Relaxed structures: Ta2NiAl3

In Ta2NiAl3, one Al atom in 12 was replaced by Si, In or Pb. All runs used one cell of 24 atoms, in which the atoms and the lattice relaxed.

Ta2NiAl3 (R-3m), relaxed in optPBE-vdW (VASP):
{"group": "R-3m", "cell": {"a": 5.122, "c": 11.848}, "sites": [["Al", "9d", 0, 0.5, 0.5], ["Ni", "3a", 0, 0, 0], ["Ta", "6c", 0, 0, 0.3779]]}

Ta2NiAl3 (R-3m), relaxed in r2SCAN+SOC (our DFT code):
{"group": "R-3m", "cell": {"a": 5.076, "c": 11.777}, "sites": [["Al", "9d", 0, 0.5, 0.5], ["Ni", "3a", 0, 0, 0], ["Ta", "6c", 0, 0, 0.3775]]}

Ta2NiAl3 (R-3m), relaxed in HSE06 (our DFT code):
{"group": "R-3m", "cell": {"a": 5.084, "c": 11.755}, "sites": [["Al", "9d", 0, 0.5, 0.5], ["Ni", "3a", 0, 0, 0], ["Ta", "6c", 0, 0, 0.3778]]}

Si substituting for Al in Ta2NiAl3 (R-3m), 1 in 12, relaxed in r2SCAN (our DFT code):
{"group": "C2/m", "cell": {"a": 9.76, "b": 10.125, "c": 7.034, "beta": 92.94}, "sites": [["Al", "2b", 0, 0.5, 0], ["Al", "4f", 0.25, 0.25, 0.5], ["Al", "8j", 0.1244, 0.3749, 0.7499], ["Al", "8j", 0.1248, 0.1246, 0.7507], ["Ni", "4h", 0, 0.2489, 0.5], ["Ni", "4i", 0.2454, 0, 0.0024], ["Si", "2a", 0, 0, 0], ["Ta", "4i", 0.1272, 0, 0.3761], ["Ta", "4i", 0.1282, 0.5, 0.3774], ["Ta", "8j", 0.1219, 0.2485, 0.1213]]}

Si substituting for Al in Ta2NiAl3 (R-3m), 1 in 12, relaxed in PBEsol (our DFT code):
{"group": "C2/m", "cell": {"a": 9.726, "b": 10.104, "c": 7.015, "beta": 93.05}, "sites": [["Al", "2b", 0, 0.5, 0], ["Al", "4f", 0.25, 0.25, 0.5], ["Al", "8j", 0.1244, 0.3749, 0.75], ["Al", "8j", 0.1249, 0.1246, 0.7506], ["Ni", "4h", 0, 0.2489, 0.5], ["Ni", "4i", 0.2454, 0, 0.0025], ["Si", "2a", 0, 0, 0], ["Ta", "4i", 0.1273, 0, 0.3762], ["Ta", "4i", 0.1284, 0.5, 0.3776], ["Ta", "8j", 0.1218, 0.2485, 0.1211]]}

Si substituting for Al in Ta2NiAl3 (R-3m), 1 in 12, relaxed in optPBE-vdW (VASP):
{"group": "C2/m", "cell": {"a": 9.832, "b": 10.217, "c": 7.091, "beta": 93.07}, "sites": [["Al", "2b", 0, 0.5, 0], ["Al", "4f", 0.25, 0.25, 0.5], ["Al", "8j", 0.1243, 0.3749, 0.7499], ["Al", "8j", 0.125, 0.1246, 0.7506], ["Ni", "4h", 0, 0.2488, 0.5], ["Ni", "4i", 0.2459, 0, 0.0023], ["Si", "2a", 0, 0, 0], ["Ta", "4i", 0.1274, 0, 0.3765], ["Ta", "4i", 0.1285, 0.5, 0.3776], ["Ta", "8j", 0.1219, 0.2488, 0.1212]]}

Si substituting for Al in Ta2NiAl3 (R-3m), 1 in 12, relaxed in r2SCAN+SOC (our DFT code):
{"group": "C2/m", "cell": {"a": 9.758, "b": 10.122, "c": 7.032, "beta": 92.93}, "sites": [["Al", "2b", 0, 0.5, 0], ["Al", "4f", 0.25, 0.25, 0.5], ["Al", "8j", 0.1244, 0.3749, 0.7499], ["Al", "8j", 0.1248, 0.1246, 0.7507], ["Ni", "4h", 0, 0.2489, 0.5], ["Ni", "4i", 0.2453, 0, 0.0024], ["Si", "2a", 0, 0, 0], ["Ta", "4i", 0.127, 0, 0.3759], ["Ta", "4i", 0.1281, 0.5, 0.3773], ["Ta", "8j", 0.122, 0.2485, 0.1215]]}

Si substituting for Al in Ta2NiAl3 (R-3m), 1 in 12, relaxed in HSE06 (our DFT code):
{"group": "C2/m", "cell": {"a": 9.756, "b": 10.133, "c": 7.036, "beta": 93.09}, "sites": [["Al", "2b", 0, 0.5, 0], ["Al", "4f", 0.25, 0.25, 0.5], ["Al", "8j", 0.1243, 0.3749, 0.75], ["Al", "8j", 0.1251, 0.1246, 0.7506], ["Ni", "4h", 0, 0.2487, 0.5], ["Ni", "4i", 0.2451, 0, 0.0025], ["Si", "2a", 0, 0, 0], ["Ta", "4i", 0.1275, 0, 0.376], ["Ta", "4i", 0.1283, 0.5, 0.3777], ["Ta", "8j", 0.1217, 0.2485, 0.1212]]}

In substituting for Al in Ta2NiAl3 (R-3m), 1 in 12, relaxed in r2SCAN (our DFT code):
{"group": "C2/m", "cell": {"a": 9.868, "b": 10.205, "c": 7.101, "beta": 93.24}, "sites": [["Al", "2b", 0, 0.5, 0], ["Al", "4f", 0.25, 0.25, 0.5], ["Al", "8j", 0.125, 0.375, 0.7497], ["Al", "8j", 0.1284, 0.126, 0.7448], ["In", "2a", 0, 0, 0], ["Ni", "4h", 0, 0.2498, 0.5], ["Ni", "4i", 0.242, 0.5, 0.004], ["Ta", "4i", 0.1272, 0.5, 0.3782], ["Ta", "4i", 0.1286, 0, 0.3821], ["Ta", "8j", 0.123, 0.2533, 0.1233]]}

In substituting for Al in Ta2NiAl3 (R-3m), 1 in 12, relaxed in PBEsol (our DFT code):
{"group": "C2/m", "cell": {"a": 9.833, "b": 10.178, "c": 7.078, "beta": 93.35}, "sites": [["Al", "2b", 0, 0.5, 0], ["Al", "4f", 0.25, 0.25, 0.5], ["Al", "8j", 0.1251, 0.375, 0.7497], ["Al", "8j", 0.1284, 0.126, 0.745], ["In", "2a", 0, 0, 0], ["Ni", "4h", 0, 0.2498, 0.5], ["Ni", "4i", 0.2422, 0.5, 0.0043], ["Ta", "4i", 0.1273, 0.5, 0.3785], ["Ta", "4i", 0.1287, 0, 0.3824], ["Ta", "8j", 0.1228, 0.2533, 0.1231]]}

In substituting for Al in Ta2NiAl3 (R-3m), 1 in 12, relaxed in optPBE-vdW (VASP):
{"group": "C2/m", "cell": {"a": 9.943, "b": 10.296, "c": 7.159, "beta": 93.43}, "sites": [["Al", "2b", 0, 0.5, 0], ["Al", "4f", 0.25, 0.25, 0.5], ["Al", "8j", 0.1252, 0.375, 0.7497], ["Al", "8j", 0.1286, 0.1261, 0.7445], ["In", "2a", 0, 0, 0], ["Ni", "4h", 0, 0.2499, 0.5], ["Ni", "4i", 0.2414, 0.5, 0.0048], ["Ta", "4i", 0.1273, 0.5, 0.3785], ["Ta", "4i", 0.1288, 0, 0.3829], ["Ta", "8j", 0.1228, 0.2536, 0.1231]]}

In substituting for Al in Ta2NiAl3 (R-3m), 1 in 12, relaxed in r2SCAN+SOC (our DFT code):
{"group": "C2/m", "cell": {"a": 9.867, "b": 10.202, "c": 7.099, "beta": 93.23}, "sites": [["Al", "2b", 0, 0.5, 0], ["Al", "4f", 0.25, 0.25, 0.5], ["Al", "8j", 0.125, 0.375, 0.7497], ["Al", "8j", 0.1284, 0.126, 0.7449], ["In", "2a", 0, 0, 0], ["Ni", "4h", 0, 0.2498, 0.5], ["Ni", "4i", 0.242, 0.5, 0.004], ["Ta", "4i", 0.127, 0.5, 0.3781], ["Ta", "4i", 0.1285, 0, 0.382], ["Ta", "8j", 0.1232, 0.2533, 0.1234]]}

In substituting for Al in Ta2NiAl3 (R-3m), 1 in 12, relaxed in HSE06 (our DFT code):
{"group": "C2/m", "cell": {"a": 9.861, "b": 10.218, "c": 7.101, "beta": 93.42}, "sites": [["Al", "2b", 0, 0.5, 0], ["Al", "4f", 0.25, 0.25, 0.5], ["Al", "8j", 0.1249, 0.375, 0.7496], ["Al", "8j", 0.1285, 0.126, 0.7449], ["In", "2a", 0, 0, 0], ["Ni", "4h", 0, 0.2496, 0.5], ["Ni", "4i", 0.2418, 0.5, 0.0037], ["Ta", "4i", 0.1273, 0.5, 0.3783], ["Ta", "4i", 0.1287, 0, 0.3823], ["Ta", "8j", 0.1227, 0.2531, 0.1231]]}

Pb substituting for Al in Ta2NiAl3 (R-3m), 1 in 12, relaxed in r2SCAN (our DFT code):
{"group": "C2/m", "cell": {"a": 9.895, "b": 10.225, "c": 7.127, "beta": 93.6}, "sites": [["Al", "2b", 0, 0.5, 0], ["Al", "4f", 0.25, 0.25, 0.5], ["Al", "8j", 0.1248, 0.375, 0.7499], ["Al", "8j", 0.1309, 0.1266, 0.7404], ["Ni", "4h", 0, 0.2497, 0.5], ["Ni", "4i", 0.2401, 0.5, 0.0065], ["Pb", "2a", 0, 0, 0], ["Ta", "4i", 0.1276, 0.5, 0.3786], ["Ta", "4i", 0.129, 0, 0.3837], ["Ta", "8j", 0.123, 0.2546, 0.1232]]}

Pb substituting for Al in Ta2NiAl3 (R-3m), 1 in 12, relaxed in PBEsol (our DFT code):
{"group": "C2/m", "cell": {"a": 9.86, "b": 10.2, "c": 7.106, "beta": 93.73}, "sites": [["Al", "2b", 0, 0.5, 0], ["Al", "4f", 0.25, 0.25, 0.5], ["Al", "8j", 0.125, 0.375, 0.75], ["Al", "8j", 0.1309, 0.1265, 0.7405], ["Ni", "4h", 0, 0.2499, 0.5], ["Ni", "4i", 0.2402, 0.5, 0.0071], ["Pb", "2a", 0, 0, 0], ["Ta", "4i", 0.1276, 0.5, 0.3788], ["Ta", "4i", 0.129, 0, 0.3839], ["Ta", "8j", 0.1228, 0.2547, 0.123]]}

Pb substituting for Al in Ta2NiAl3 (R-3m), 1 in 12, relaxed in optPBE-vdW (VASP):
{"group": "C2/m", "cell": {"a": 9.975, "b": 10.318, "c": 7.189, "beta": 93.82}, "sites": [["Al", "2b", 0, 0.5, 0], ["Al", "4f", 0.25, 0.25, 0.5], ["Al", "8j", 0.125, 0.375, 0.75], ["Al", "8j", 0.1314, 0.1266, 0.7399], ["Ni", "4h", 0, 0.2497, 0.5], ["Ni", "4i", 0.2392, 0.5, 0.0075], ["Pb", "2a", 0, 0, 0], ["Ta", "4i", 0.1276, 0.5, 0.3788], ["Ta", "4i", 0.1291, 0, 0.3846], ["Ta", "8j", 0.1228, 0.2551, 0.1231]]}

Pb substituting for Al in Ta2NiAl3 (R-3m), 1 in 12, relaxed in r2SCAN+SOC (our DFT code):
{"group": "C2/m", "cell": {"a": 9.891, "b": 10.221, "c": 7.124, "beta": 93.58}, "sites": [["Al", "2b", 0, 0.5, 0], ["Al", "4f", 0.25, 0.25, 0.5], ["Al", "8j", 0.1248, 0.375, 0.7498], ["Al", "8j", 0.1309, 0.1265, 0.7406], ["Ni", "4h", 0, 0.2495, 0.5], ["Ni", "4i", 0.2401, 0.5, 0.0063], ["Pb", "2a", 0, 0, 0], ["Ta", "4i", 0.1274, 0.5, 0.3784], ["Ta", "4i", 0.1288, 0, 0.3836], ["Ta", "8j", 0.1232, 0.2545, 0.1233]]}

Pb substituting for Al in Ta2NiAl3 (R-3m), 1 in 12, relaxed in HSE06 (our DFT code):
{"group": "C2/m", "cell": {"a": 9.886, "b": 10.233, "c": 7.126, "beta": 93.74}, "sites": [["Al", "2b", 0, 0.5, 0], ["Al", "4f", 0.25, 0.25, 0.5], ["Al", "8j", 0.1246, 0.3749, 0.7497], ["Al", "8j", 0.131, 0.1264, 0.7404], ["Ni", "4h", 0, 0.2493, 0.5], ["Ni", "4i", 0.2403, 0.5, 0.0056], ["Pb", "2a", 0, 0, 0], ["Ta", "4i", 0.1278, 0.5, 0.3787], ["Ta", "4i", 0.1292, 0, 0.3834], ["Ta", "8j", 0.1227, 0.2542, 0.1229]]}
